Relaxed point defects in Al7Ga5Cu12S24 (P1)

Each is one defect in a periodic cell, named by the atoms that it adds and removes. Nearby atoms may have rearranged, and its site needn't be the most stable one. Unless it was free, the lattice is the bulk crystal's, which may come from another functional.

One interstitial S atom (Al14Cu24Ga10S49, charge -1, atomic moments summing to 0.8 μB), loosely relaxed in r2SCAN:
97
Lattice="-9.8521 0.0024 -0.0004 1.4703 1.2141 11.4651 1.4673 15.7063 -0.0003" pbc="T T T"
Al -3.535 4.043 0.127
S -9.069 5.083 0.16
Al -7.788 11.934 0.224
S -3.488 13.071 0.299
S -0.019 1.476 0.633
S -4.249 9.331 0.72
Cu -2.163 0.598 0.851
Cu -6.411 8.461 0.857
Ga -7.004 4.74 1.051
S -2.748 5.858 1.179
Ga -1.444 12.616 1.229
S -7.003 13.79 1.247
S -3.535 2.308 1.597
S -7.804 10.178 1.624
Cu -5.644 1.385 1.761
Cu -0.067 9.185 1.837
Cu -0.656 5.334 1.908
S -6.203 6.534 2.12
Cu -4.877 13.463 2.063
S -0.698 14.526 2.287
S -7.063 2.997 2.547
S -1.539 10.811 2.616
Al -9.127 2.115 2.673
S 0.172 7.159 2.901
Al -3.731 9.883 2.895
Cu -4.021 6.304 3.031
Cu 1.456 14.122 3.049
S -4.17 15.334 3.203
S -0.66 3.691 3.489
S -4.946 11.74 3.503
Al -2.767 2.901 3.638
Al -7.036 10.656 3.743
Al -7.551 7.173 3.862
Al -2.092 14.967 4.009
S -3.002 8.093 4.117
S -5.784 8.818 4.093
S -7.661 16.046 4.085
S -4.119 4.507 4.462
S 1.438 12.346 4.49
Cu -6.294 3.657 4.624
Cu -0.77 11.557 4.677
Ga -0.817 7.959 4.865
S -2.786 1.109 5.034
S -8.419 8.937 5.034
Ga -5.582 15.713 4.955
S -7.634 5.371 5.327
S -2.153 13.225 5.449
Cu 0.112 4.437 5.582
Cu -4.264 12.289 5.627
Cu -0.674 0.705 5.882
Cu -4.464 8.529 5.881
S -6.321 1.873 6.059
S -0.928 9.936 6.274
S -1.239 6.114 6.352
S -5.651 13.945 6.414
Al -3.325 5.243 6.456
Al -7.721 13.057 6.506
Cu -4.18 1.486 6.844
S 0.051 2.612 6.983
S -4.268 10.51 7.076
Cu 1.162 9.467 7.164
S -4.775 6.785 7.305
S 0.755 14.648 7.334
Ga -6.933 5.974 7.394
Ga -1.369 13.804 7.507
Al -7.72 2.28 7.786
S -3.406 3.412 7.837
Al -2.239 10.22 8.008
S -7.718 11.328 7.989
S 1.47 7.526 8.324
S -2.764 15.433 8.304
Cu -0.7 6.705 8.489
Cu -4.898 14.539 8.508
Ga -1.361 3.023 8.743
S -6.947 4.128 8.805
Ga -5.656 10.898 8.838
S -1.401 12.057 9.007
S -6.302 16.219 9.221
S -2.112 8.364 9.296
Cu -4.202 7.427 9.456
Cu 1.453 15.274 9.463
Cu -4.849 3.662 9.61
Cu 0.713 11.601 9.767
S -0.649 4.874 9.874
S -4.918 12.762 9.948
S -1.412 1.24 10.198
S -5.628 9.07 10.215
Al -2.006 16.047 10.344
Al -7.682 8.17 10.361
Cu 1.493 4.405 10.592
S -4.138 5.545 10.754
Cu -2.802 12.348 10.799
S 1.441 13.5 10.903
S -4.872 1.943 11.113
S 0.78 9.783 11.138
Ga -5.526 16.79 11.286
Ga -1.347 8.968 11.358

One interstitial Ga atom (Al14Cu24Ga11S48, charge +3), loosely relaxed in r2SCAN:
97
Lattice="-9.8521 0.0024 -0.0004 1.4703 1.2141 11.4651 1.4673 15.7063 -0.0003" pbc="T T T"
Al -3.501 4.018 0.18
Al -7.732 11.945 0.172
S -9.068 5.116 0.316
S -3.459 13.026 0.26
S 0.015 1.479 0.646
S -4.204 9.371 0.668
Cu -2.122 0.617 0.85
Cu -6.332 8.478 0.879
Ga -1.389 12.703 1.142
Ga -6.97 4.77 1.172
S -6.977 13.768 1.232
S -2.769 5.866 1.285
S -3.519 2.283 1.612
S -7.73 10.158 1.583
Cu -5.622 1.349 1.793
Cu 0.04 9.256 1.876
Cu -4.865 13.375 2.047
Cu -0.651 5.485 2.074
S -6.294 6.674 2.256
S -0.65 14.533 2.261
S -7.023 2.987 2.582
S -1.403 10.87 2.556
Al -9.11 2.12 2.688
Al -3.473 10.006 2.723
Cu 1.492 14.135 3.024
Cu -4.17 6.257 3.072
S 0.034 7.406 3.177
S -4.16 15.258 3.187
S -0.656 3.71 3.502
S -4.882 11.585 3.483
Al -6.977 10.77 3.624
Al -2.753 2.867 3.651
Al -7.717 7.055 3.96
Al -2.069 14.952 3.975
S -3.453 8.192 4.091
S -7.638 16.041 4.087
S -4.138 4.468 4.475
S 1.478 12.337 4.453
Cu -0.67 11.516 4.639
Cu -6.311 3.625 4.666
Ga -1.386 7.782 4.928
Ga -5.554 15.717 4.939
S -2.77 1.076 5.042
S -6.993 8.933 5.003
S -7.731 5.289 5.378
S -2.083 13.161 5.4
Cu 0.026 4.367 5.619
Cu -4.205 12.305 5.577
Cu -4.892 8.505 5.842
Cu -0.65 0.704 5.87
S -6.297 1.851 6.089
S -0.729 9.726 6.084
S -1.342 6.043 6.396
S -5.59 13.925 6.386
Al -3.402 5.11 6.502
Al -7.661 13.089 6.455
Cu 1.529 9.326 6.786
Cu -4.151 1.452 6.851
S -4.326 10.464 6.94
S 0.058 2.581 7.02
S -4.792 6.752 7.28
S 0.814 14.64 7.321
Ga -6.844 5.776 7.384
Ga -1.309 13.855 7.422
Al -2.289 10.231 7.7
Al -7.709 2.23 7.812
S -3.42 3.356 7.921
S -7.64 11.275 7.898
S 1.58 7.496 8.333
S -2.734 15.39 8.294
Cu -0.638 6.658 8.491
Cu -4.873 14.539 8.482
Ga 0.136 9.462 8.719
Ga -1.335 3.001 8.777
Ga -5.572 10.896 8.813
S -1.392 11.967 8.845
S -6.933 4.084 8.885
S -2.026 8.422 9.214
S -6.267 16.182 9.245
Cu -4.205 7.362 9.413
Cu 1.485 15.272 9.443
Cu -4.823 3.695 9.713
Cu 0.746 11.597 9.719
S -0.626 4.881 9.913
S -4.86 12.746 9.899
S -1.376 1.219 10.218
S -5.509 9.077 10.219
Al -1.978 16.046 10.329
Al -7.504 8.082 10.424
Cu 1.517 4.445 10.665
Cu -2.723 12.344 10.675
S -4.115 5.608 10.838
S 1.481 13.456 10.833
S -4.83 1.932 11.145
S 0.828 9.706 11.139
Ga -5.486 16.803 11.295
Ga -1.404 8.907 11.458

One interstitial Ga atom (Al14Cu24Ga11S48, charge +1), relaxed in r2SCAN:
97
Lattice="-9.8521 0.0024 -0.0004 1.4703 1.2141 11.4651 1.4673 15.7063 -0.0003" pbc="T T T"
Al -3.534 4.044 0.163
Al -7.713 11.942 0.186
S -9.108 5.119 0.288
S -3.449 13.037 0.268
S 0.012 1.469 0.642
S -4.199 9.354 0.657
Cu -2.135 0.624 0.849
Cu -6.334 8.479 0.858
Ga -7.018 4.775 1.146
S -2.78 5.877 1.25
Ga -1.381 12.699 1.152
S -6.955 13.769 1.249
S -3.528 2.299 1.605
S -7.72 10.166 1.599
Cu -5.627 1.361 1.798
Cu 0.048 9.25 1.893
Cu -0.667 5.491 2.065
Cu -4.844 13.374 2.061
S -6.314 6.662 2.233
S -0.653 14.546 2.271
S -7.043 2.993 2.573
S -1.398 10.882 2.555
Al -9.119 2.119 2.685
Al -3.461 9.99 2.702
Cu -4.185 6.254 3.029
Cu 1.492 14.13 3.03
S 0.049 7.389 3.191
S -4.151 15.269 3.191
S -0.661 3.709 3.495
S -4.854 11.585 3.493
Al -2.762 2.884 3.642
Al -6.951 10.766 3.63
Al -7.706 7.053 3.967
Al -2.063 14.957 3.991
S -3.457 8.172 4.066
S -7.641 16.043 4.088
S -4.145 4.478 4.466
S 1.495 12.335 4.46
Cu -0.682 11.535 4.637
Cu -6.304 3.624 4.656
Ga -1.382 7.805 4.918
Ga -5.554 15.709 4.939
S -2.771 1.094 5.038
S -6.905 8.917 4.962
S -7.727 5.278 5.376
S -2.083 13.179 5.407
Cu 0.016 4.381 5.616
Cu -4.188 12.266 5.612
Cu -0.653 0.701 5.877
Cu -4.821 8.514 5.879
S -0.712 9.71 5.994
S -6.307 1.849 6.079
S -1.357 6.052 6.392
S -5.579 13.917 6.379
Al -3.414 5.136 6.501
Al -7.652 13.067 6.477
Cu 1.593 9.313 6.695
Cu -4.161 1.467 6.843
S 0.054 2.586 7.017
S -4.207 10.446 6.999
S -4.821 6.73 7.292
S 0.807 14.632 7.316
Ga -6.888 5.782 7.42
Ga -1.328 13.825 7.457
Al -7.712 2.222 7.81
Al -2.138 10.123 7.787
S -3.428 3.363 7.908
S -7.616 11.277 7.899
S 1.588 7.449 8.28
S -2.73 15.413 8.291
Cu -0.677 6.734 8.511
Cu -4.861 14.524 8.479
Ga 0.201 9.521 8.698
Ga -1.348 3.015 8.77
Ga -5.552 10.883 8.803
S -6.944 4.046 8.891
S -1.378 12.009 8.867
S -6.264 16.173 9.237
S -2.226 8.306 9.271
Cu -4.283 7.347 9.45
Cu 1.478 15.292 9.43
Cu -4.831 3.664 9.698
Cu 0.808 11.68 9.787
S -0.653 4.894 9.896
S -4.856 12.744 9.91
S -1.383 1.23 10.212
S -5.579 9.076 10.222
Al -1.981 16.042 10.33
Al -7.591 8.113 10.39
Cu 1.486 4.441 10.656
Cu -2.719 12.348 10.693
S -4.166 5.567 10.844
S 1.518 13.517 10.868
S -4.834 1.918 11.15
S 0.843 9.739 11.25
Ga -5.487 16.787 11.293
Ga -1.37 8.912 11.357

One interstitial Ga atom (Al14Cu24Ga11S48, charge +2, atomic moments summing to 0.8 μB), relaxed in r2SCAN:
97
Lattice="-9.8521 0.0024 -0.0004 1.4703 1.2141 11.4651 1.4673 15.7063 -0.0003" pbc="T T T"
Al -3.517 4.032 0.171
Al -7.719 11.945 0.177
S -9.084 5.115 0.304
S -3.452 13.032 0.261
S 0.013 1.473 0.644
S -4.201 9.364 0.663
Cu -2.13 0.621 0.85
Cu -6.331 8.479 0.869
Ga -1.386 12.702 1.147
Ga -6.99 4.767 1.16
S -6.965 13.768 1.241
S -2.773 5.872 1.268
S -3.524 2.293 1.606
S -7.723 10.164 1.591
Cu -5.624 1.355 1.797
Cu 0.045 9.25 1.874
Cu -0.658 5.488 2.07
Cu -4.853 13.376 2.052
S -6.304 6.667 2.243
S -0.652 14.538 2.267
S -7.033 2.988 2.581
S -1.398 10.873 2.552
Al -9.116 2.12 2.687
Al -3.466 9.997 2.713
Cu -4.178 6.256 3.048
Cu 1.492 14.133 3.027
S 0.039 7.4 3.183
S -4.157 15.263 3.19
S -0.662 3.709 3.5
S -4.868 11.584 3.484
Al -2.762 2.874 3.647
Al -6.963 10.767 3.628
Al -7.712 7.051 3.962
Al -2.067 14.957 3.983
S -3.458 8.183 4.08
S -7.64 16.043 4.088
S -4.142 4.474 4.472
S 1.487 12.335 4.456
Cu -0.678 11.526 4.634
Cu -6.307 3.627 4.662
Ga -1.388 7.791 4.924
Ga -5.555 15.713 4.941
S -2.771 1.086 5.043
S -6.954 8.923 4.985
S -7.73 5.287 5.382
S -2.083 13.17 5.401
Cu 0.02 4.373 5.618
Cu -4.197 12.284 5.59
Cu -0.652 0.7 5.876
Cu -4.861 8.505 5.864
S -0.726 9.718 6.036
S -6.302 1.851 6.083
S -1.349 6.047 6.396
S -5.581 13.92 6.382
Al -3.409 5.123 6.503
Al -7.654 13.081 6.463
Cu 1.552 9.319 6.741
Cu -4.158 1.458 6.849
S 0.055 2.582 7.018
S -4.277 10.455 6.966
S -4.806 6.739 7.292
S 0.81 14.632 7.32
Ga -6.867 5.778 7.408
Ga -1.317 13.834 7.438
Al -2.227 10.179 7.736
Al -7.711 2.226 7.81
S -3.427 3.359 7.915
S -7.627 11.279 7.897
S 1.592 7.466 8.312
S -2.729 15.396 8.291
Cu -0.653 6.71 8.502
Cu -4.867 14.534 8.48
Ga 0.176 9.506 8.706
Ga -1.343 3.008 8.771
Ga -5.562 10.888 8.811
S -6.941 4.063 8.89
S -1.385 11.981 8.856
S -2.124 8.37 9.239
S -6.266 16.179 9.242
Cu -4.219 7.362 9.434
Cu 1.48 15.287 9.436
Cu -4.829 3.681 9.704
Cu 0.779 11.639 9.76
S -0.642 4.889 9.901
S -4.856 12.745 9.902
S -1.381 1.226 10.216
S -5.537 9.075 10.222
Al -1.981 16.045 10.328
Al -7.539 8.091 10.41
Cu 1.496 4.443 10.661
Cu -2.721 12.346 10.686
S -4.14 5.588 10.839
S 1.501 13.49 10.851
S -4.831 1.927 11.147
S 0.835 9.715 11.194
Ga -5.485 16.796 11.294
Ga -1.392 8.909 11.409

One interstitial Al atom (Al15Cu24Ga10S48, charge +3), relaxed in r2SCAN:
97
Lattice="-9.8521 0.0024 -0.0004 1.4703 1.2141 11.4651 1.4673 15.7063 -0.0003" pbc="T T T"
Al -3.503 4.019 0.183
Al -7.735 11.951 0.168
S -9.07 5.127 0.315
S -3.456 13.02 0.259
S 0.018 1.48 0.649
S -4.197 9.371 0.665
Cu -2.121 0.62 0.851
Cu -6.324 8.476 0.881
Ga -6.969 4.77 1.17
Ga -1.391 12.701 1.153
S -6.98 13.767 1.235
S -2.763 5.871 1.281
S -3.523 2.284 1.614
S -7.727 10.157 1.57
Cu -5.622 1.346 1.802
Cu 0.05 9.28 1.9
Cu -4.864 13.383 2.041
Cu -0.648 5.487 2.079
S -6.283 6.671 2.255
S -0.654 14.536 2.264
S -7.021 2.993 2.584
S -1.403 10.87 2.572
Al -9.107 2.121 2.691
Al -3.47 10.008 2.725
Cu 1.484 14.13 3.028
Cu -4.155 6.265 3.078
S 0.034 7.417 3.17
S -4.161 15.255 3.197
S -0.662 3.707 3.5
S -4.88 11.59 3.475
Al -6.973 10.771 3.609
Al -2.76 2.863 3.655
Al -7.716 7.058 3.946
Al -2.07 14.95 3.981
S -3.431 8.199 4.099
S -7.648 16.04 4.088
S -4.143 4.471 4.475
S 1.477 12.324 4.454
Cu -6.313 3.63 4.672
Cu -0.669 11.504 4.669
Ga -1.367 7.782 4.938
Ga -5.564 15.717 4.942
S -2.771 1.074 5.047
S -6.974 8.93 4.977
S -7.748 5.294 5.37
S -2.086 13.155 5.406
Cu 0.016 4.355 5.616
Cu -4.21 12.305 5.573
Cu -4.884 8.499 5.834
Cu -0.651 0.697 5.878
S -6.301 1.851 6.091
S -0.693 9.713 6.163
S -1.346 6.035 6.397
S -5.599 13.918 6.389
Al -3.409 5.106 6.504
Al -7.673 13.082 6.452
Cu 1.604 9.332 6.776
Cu -4.155 1.451 6.855
S -4.354 10.466 6.937
S 0.054 2.579 7.023
S -4.799 6.756 7.276
S 0.812 14.63 7.329
Ga -6.839 5.761 7.361
Ga -1.311 13.85 7.426
Al -2.319 10.253 7.692
Al -7.711 2.233 7.815
S -3.424 3.355 7.924
S -7.676 11.251 7.912
S 1.541 7.541 8.336
S -2.733 15.383 8.295
Cu -0.653 6.626 8.486
Cu -4.874 14.539 8.479
Al 0.15 9.435 8.702
Ga -1.34 2.995 8.78
Ga -5.586 10.893 8.825
S -1.376 11.943 8.845
S -6.943 4.098 8.884
S -1.949 8.465 9.19
S -6.265 16.185 9.247
Cu -4.241 7.34 9.41
Cu 1.484 15.284 9.446
Cu -4.832 3.696 9.708
Cu 0.749 11.634 9.7
S -0.627 4.878 9.917
S -4.863 12.743 9.896
S -1.384 1.218 10.222
S -5.494 9.07 10.219
Al -1.986 16.043 10.333
Al -7.491 8.084 10.419
Cu 1.516 4.451 10.674
Cu -2.723 12.339 10.673
S -4.115 5.605 10.84
S 1.48 13.469 10.84
S 0.814 9.71 11.035
S -4.829 1.936 11.146
Ga -5.482 16.803 11.297
Ga -1.401 8.91 11.458

One interstitial Al atom (Al15Cu24Ga10S48, charge +2, atomic moments summing to 0.6 μB), loosely relaxed in r2SCAN:
97
Lattice="-9.8521 0.0024 -0.0004 1.4703 1.2141 11.4651 1.4673 15.7063 -0.0003" pbc="T T T"
Al -3.519 4.028 0.17
Al -7.731 11.948 0.175
S -9.08 5.115 0.303
S -3.453 13.034 0.267
S 0.015 1.472 0.647
S -4.202 9.374 0.662
Cu -2.128 0.62 0.85
Cu -6.33 8.481 0.873
Ga -1.385 12.696 1.149
Ga -6.982 4.765 1.157
S -6.972 13.769 1.242
S -2.771 5.868 1.269
S -3.523 2.292 1.609
S -7.732 10.161 1.582
Cu -5.623 1.354 1.799
Cu 0.037 9.255 1.869
Cu -0.653 5.486 2.069
Cu -4.859 13.38 2.052
S -6.302 6.665 2.242
S -0.654 14.538 2.266
S -7.031 2.991 2.582
S -1.399 10.871 2.559
Al -9.113 2.12 2.689
Al -3.468 10.001 2.718
Cu 1.486 14.129 3.031
Cu -4.175 6.255 3.051
S 0.041 7.403 3.171
S -4.157 15.263 3.194
S -0.662 3.709 3.499
S -4.874 11.588 3.483
Al -6.969 10.767 3.621
Al -2.761 2.872 3.65
Al -7.713 7.057 3.957
Al -2.067 14.95 3.985
S -3.455 8.184 4.081
S -7.643 16.04 4.087
S -4.142 4.474 4.473
S 1.484 12.33 4.462
Cu -6.309 3.63 4.666
Cu -0.679 11.513 4.655
Ga -1.382 7.795 4.917
Ga -5.559 15.711 4.942
S -2.77 1.081 5.042
S -6.948 8.925 4.976
S -7.735 5.291 5.378
S -2.084 13.167 5.408
Cu 0.021 4.369 5.616
Cu -4.199 12.285 5.589
Cu -0.652 0.696 5.877
Cu -4.858 8.504 5.862
S -6.305 1.85 6.084
S -0.701 9.694 6.069
S -1.351 6.045 6.39
S -5.589 13.916 6.385
Al -3.413 5.125 6.506
Al -7.662 13.07 6.472
Cu 1.574 9.336 6.74
Cu -4.158 1.464 6.846
S 0.056 2.581 7.017
S -4.27 10.455 6.966
S -4.805 6.747 7.298
S 0.808 14.63 7.323
Ga -6.862 5.776 7.399
Ga -1.325 13.846 7.445
Al -2.213 10.209 7.732
Al -7.711 2.228 7.812
S -3.424 3.361 7.917
S -7.646 11.255 7.909
S 1.572 7.513 8.318
S -2.737 15.408 8.293
Cu -0.649 6.688 8.493
Cu -4.87 14.535 8.479
Al 0.168 9.418 8.737
Ga -1.341 3.006 8.771
Ga -5.565 10.894 8.806
S -6.943 4.071 8.889
S -1.383 11.994 8.86
S -2.072 8.389 9.229
S -6.268 16.18 9.242
Cu -4.206 7.368 9.433
Cu 1.477 15.286 9.439
Cu -4.829 3.682 9.703
Cu 0.762 11.637 9.722
S -0.637 4.889 9.903
S -4.865 12.747 9.903
S -1.384 1.227 10.216
S -5.52 9.078 10.219
Al -1.984 16.045 10.331
Al -7.513 8.092 10.418
Cu 1.502 4.441 10.664
Cu -2.728 12.357 10.684
S -4.134 5.592 10.834
S 1.492 13.481 10.845
S -4.832 1.929 11.148
S 0.821 9.708 11.123
Ga -5.484 16.795 11.293
Ga -1.405 8.911 11.429

S in place of one Cu atom (Al14Cu23Ga10S49, charge +1), loosely relaxed in r2SCAN:
96
Lattice="-9.8521 0.0024 -0.0004 1.4703 1.2141 11.4651 1.4673 15.7063 -0.0003" pbc="T T T"
Al -3.542 4.07 0.148
S -9.128 5.183 0.242
Al -7.722 11.919 0.158
S -3.451 13.01 0.255
S -0.03 1.445 0.601
S -4.194 9.333 0.64
Cu -2.169 0.603 0.841
Cu -6.338 8.479 0.848
Ga -7.055 4.778 1.084
Ga -1.373 12.662 1.12
S -2.773 5.904 1.214
S -6.961 13.75 1.238
S -3.55 2.3 1.576
S -7.726 10.163 1.595
Cu -5.66 1.357 1.742
Cu 0.023 9.229 1.794
Cu -0.663 5.521 2.04
Cu -4.847 13.351 2.048
S -6.337 6.66 2.236
S -0.655 14.522 2.249
S -7.082 2.99 2.438
Al -9.105 2.131 2.602
S -1.396 10.869 2.553
Al -3.464 9.985 2.675
Cu -4.197 6.303 2.973
Cu 1.491 14.132 3.024
S -4.132 15.271 3.148
S 0.018 7.417 3.177
S -0.646 3.712 3.456
S -4.859 11.573 3.486
Al -2.707 2.84 3.577
Al -6.964 10.757 3.631
Al -7.733 7.132 3.95
Al -2.049 14.916 3.976
S -3.456 8.19 4.081
S -7.655 16.07 4.061
S -3.936 4.593 4.429
S 1.495 12.341 4.452
Cu -0.671 11.493 4.641
Ga -5.59 15.62 4.841
Ga -1.368 7.855 4.948
S -2.766 1.086 5.01
S -6.968 8.957 5.018
S -5.949 3.606 5.368
S -7.857 5.41 5.444
S -2.072 13.156 5.397
Cu -0.024 4.392 5.594
Cu -4.178 12.242 5.608
Cu -0.647 0.684 5.88
Cu -4.851 8.566 5.866
S -0.663 9.715 6.069
S -6.262 1.688 6.256
S -1.365 6.07 6.407
S -5.579 13.904 6.353
Al -7.649 13.003 6.492
Al -3.425 5.192 6.575
Cu 1.486 9.317 6.831
Cu -4.05 1.412 6.886
S 0.051 2.59 7.016
S -4.154 10.449 7.015
S -4.853 6.78 7.3
S 0.824 14.606 7.299
Ga -6.977 5.956 7.496
Ga -1.285 13.738 7.455
Al -2.061 10.11 7.807
Al -7.77 2.285 7.943
S -3.429 3.367 7.913
S -7.643 11.224 7.895
S 1.477 7.565 8.296
S -2.7 15.344 8.286
Cu -0.651 6.69 8.5
Cu -4.859 14.524 8.452
Ga -1.356 3.013 8.792
Ga -5.566 10.873 8.768
S -6.955 4.13 8.903
S -1.298 11.943 8.875
S -2.072 8.342 9.229
S -6.277 16.159 9.24
Cu -4.177 7.443 9.422
Cu 1.471 15.246 9.433
Cu -4.838 3.712 9.701
Cu 0.817 11.551 9.695
S -0.657 4.883 9.895
S -4.852 12.738 9.888
S -1.387 1.202 10.196
S -5.581 9.083 10.207
Al -7.649 8.202 10.336
Al -1.982 16.011 10.328
Cu 1.477 4.463 10.675
Cu -2.709 12.314 10.658
S -4.149 5.627 10.803
S 1.506 13.452 10.833
S -4.842 1.91 11.096
S 0.817 9.792 11.143
Ga -1.303 8.955 11.286
Ga -5.491 16.772 11.3

S in place of one Ga atom (Al14Cu24Ga9S49, charge +1), loosely relaxed in r2SCAN:
96
Lattice="-9.8521 0.0024 -0.0004 1.4703 1.2141 11.4651 1.4673 15.7063 -0.0003" pbc="T T T"
Al -3.544 4.071 0.18
S -9.12 5.178 0.248
Al -7.72 11.927 0.171
S -3.451 13.016 0.269
S -4.186 9.328 0.638
S -0.003 1.452 0.661
Cu -6.336 8.489 0.826
Cu -2.153 0.614 0.856
Ga -7.046 4.827 1.112
Ga -1.373 12.681 1.133
S -2.773 5.904 1.237
S -6.96 13.755 1.25
S -3.522 2.313 1.612
S -7.72 10.164 1.611
Cu -5.619 1.365 1.805
Cu 0.02 9.241 1.802
Cu -0.66 5.5 2.046
Cu -4.844 13.373 2.065
S -6.303 6.687 2.233
S -0.658 14.536 2.269
S -7.052 3.013 2.532
S -1.393 10.881 2.562
Al -9.119 2.121 2.693
Al -3.458 9.992 2.674
Cu -4.167 6.271 3.027
Cu 1.491 14.136 3.031
S 0.027 7.41 3.181
S -4.15 15.274 3.205
S -0.652 3.727 3.503
S -4.851 11.578 3.492
Al -6.957 10.779 3.642
Al -2.76 2.885 3.652
Al -7.714 7.174 3.912
Al -2.056 14.951 3.999
S -3.445 8.189 4.067
S -7.64 16.051 4.094
S -4.155 4.484 4.462
S 1.496 12.349 4.465
Cu -6.328 3.602 4.619
Cu -0.672 11.514 4.65
Ga -1.369 7.853 4.946
S -2.767 1.099 5.048
S -6.965 8.97 5.044
Ga -5.559 15.703 4.957
S -7.696 5.296 5.291
S -2.069 13.171 5.405
Cu 0.058 4.381 5.618
Cu -4.172 12.259 5.612
Cu -0.651 0.698 5.889
Cu -4.829 8.576 5.865
S -6.319 1.861 6.101
S -0.67 9.72 6.061
S -1.348 6.046 6.378
S -5.571 13.906 6.384
Al -3.396 5.122 6.49
Al -7.642 13.029 6.504
Cu -4.169 1.453 6.855
Cu 1.468 9.335 6.852
S 0.068 2.585 7.038
S -4.155 10.462 7.022
S -6.835 5.821 7.17
S -4.745 6.811 7.24
S 0.818 14.618 7.314
Ga -1.296 13.762 7.469
Al -2.058 10.119 7.809
Al -7.702 2.206 7.877
S -3.436 3.364 7.916
S -7.643 11.248 7.911
S 1.352 7.668 8.303
S -2.701 15.377 8.289
Cu -0.636 6.698 8.519
Cu -4.839 14.498 8.485
Ga -1.355 3.004 8.785
Ga -5.572 10.874 8.78
S -1.296 11.946 8.88
S -6.955 3.937 9.064
S -2.097 8.33 9.225
S -6.261 16.121 9.255
Cu -4.193 7.402 9.378
Cu 1.473 15.253 9.44
Cu -4.851 3.656 9.717
Cu 0.818 11.57 9.721
S -0.675 4.877 9.917
S -4.841 12.718 9.913
S -1.38 1.212 10.213
S -5.591 9.06 10.196
Al -7.678 8.196 10.314
Al -1.975 16.013 10.333
Cu 1.463 4.426 10.69
Cu -2.691 12.317 10.67
S -4.16 5.61 10.829
S 1.507 13.463 10.849
S -4.82 1.901 11.166
S 0.81 9.796 11.158
Ga -1.303 8.935 11.298
Ga -5.485 16.77 11.295

S in place of one Al atom (Al13Cu24Ga10S49, charge +1), loosely relaxed in r2SCAN:
96
Lattice="-9.8521 0.0024 -0.0004 1.4703 1.2141 11.4651 1.4673 15.7063 -0.0003" pbc="T T T"
Al -3.526 4.072 0.175
Al -7.728 11.933 0.174
S -3.456 13.024 0.259
S -9.156 4.977 0.415
S -4.209 9.335 0.638
S 0.007 1.437 0.656
Cu -2.152 0.614 0.847
Cu -6.335 8.474 0.846
Ga -1.379 12.684 1.127
Ga -7.047 4.756 1.172
S -2.76 5.915 1.234
S -6.956 13.755 1.242
S -3.524 2.311 1.606
S -7.736 10.158 1.598
Cu -5.615 1.341 1.792
Cu -0.029 9.237 1.807
Cu -0.639 5.49 2.11
Cu -4.846 13.358 2.062
S -6.331 6.66 2.251
S -0.658 14.533 2.263
S -7.019 2.966 2.594
S -1.41 10.893 2.575
Al -9.107 2.12 2.688
Al -3.471 9.979 2.688
Cu -4.174 6.274 3.016
Cu 1.491 14.127 3.025
S 0.03 7.425 3.215
S -4.155 15.255 3.197
S -0.663 3.7 3.521
S -4.864 11.567 3.488
Al -6.965 10.75 3.64
Al -2.778 2.888 3.653
Al -7.72 7.081 3.99
Al -2.063 14.943 3.991
S -3.454 8.186 4.084
S -7.645 16.039 4.089
S -4.152 4.496 4.465
S 1.493 12.334 4.455
Cu -6.302 3.623 4.668
Cu -0.677 11.512 4.655
Ga -5.563 15.7 4.948
S -2.777 1.09 5.036
Ga -1.382 7.851 4.965
S -6.959 8.942 5.02
S -7.721 5.284 5.378
S -2.074 13.169 5.41
Cu 0.023 4.38 5.624
Cu -4.179 12.256 5.601
Cu -0.66 0.693 5.878
Cu -4.853 8.533 5.878
S -6.311 1.844 6.089
S -0.666 9.723 6.074
S -1.38 6.04 6.382
S -5.586 13.894 6.379
Al -3.451 5.148 6.513
Al -7.66 13.025 6.489
Cu 1.49 9.304 6.825
Cu -4.163 1.452 6.851
S 0.038 2.584 7.024
S -4.149 10.441 6.993
S -4.836 6.76 7.316
S 0.817 14.618 7.307
Ga -6.952 5.884 7.435
Ga -1.304 13.781 7.465
Al -7.719 2.25 7.811
Al -2.056 10.123 7.813
S -3.457 3.366 7.911
S -7.669 11.226 7.906
S 1.453 7.511 8.128
S -2.716 15.382 8.285
Cu -0.611 6.664 8.459
Cu -4.861 14.532 8.471
Ga -5.555 10.961 8.699
Ga -1.378 3.011 8.773
S -6.967 4.096 8.876
S -1.317 11.964 8.873
S -2.032 8.345 9.233
S -6.261 16.188 9.229
Cu -4.11 7.403 9.434
Cu 1.485 15.284 9.424
Cu -4.851 3.713 9.708
Cu 0.798 11.59 9.724
S -0.656 4.874 9.903
S -4.848 12.747 9.904
S -1.388 1.219 10.207
S -7.336 8.212 10.22
S -5.443 9.098 10.172
Al -1.986 16.031 10.325
Cu 1.506 4.43 10.7
Cu -2.71 12.327 10.67
S 1.511 13.492 10.836
S -4.16 5.609 10.856
S -4.832 1.928 11.135
S 0.757 9.958 11.209
Ga -1.272 8.961 11.31
Ga -5.478 16.774 11.289
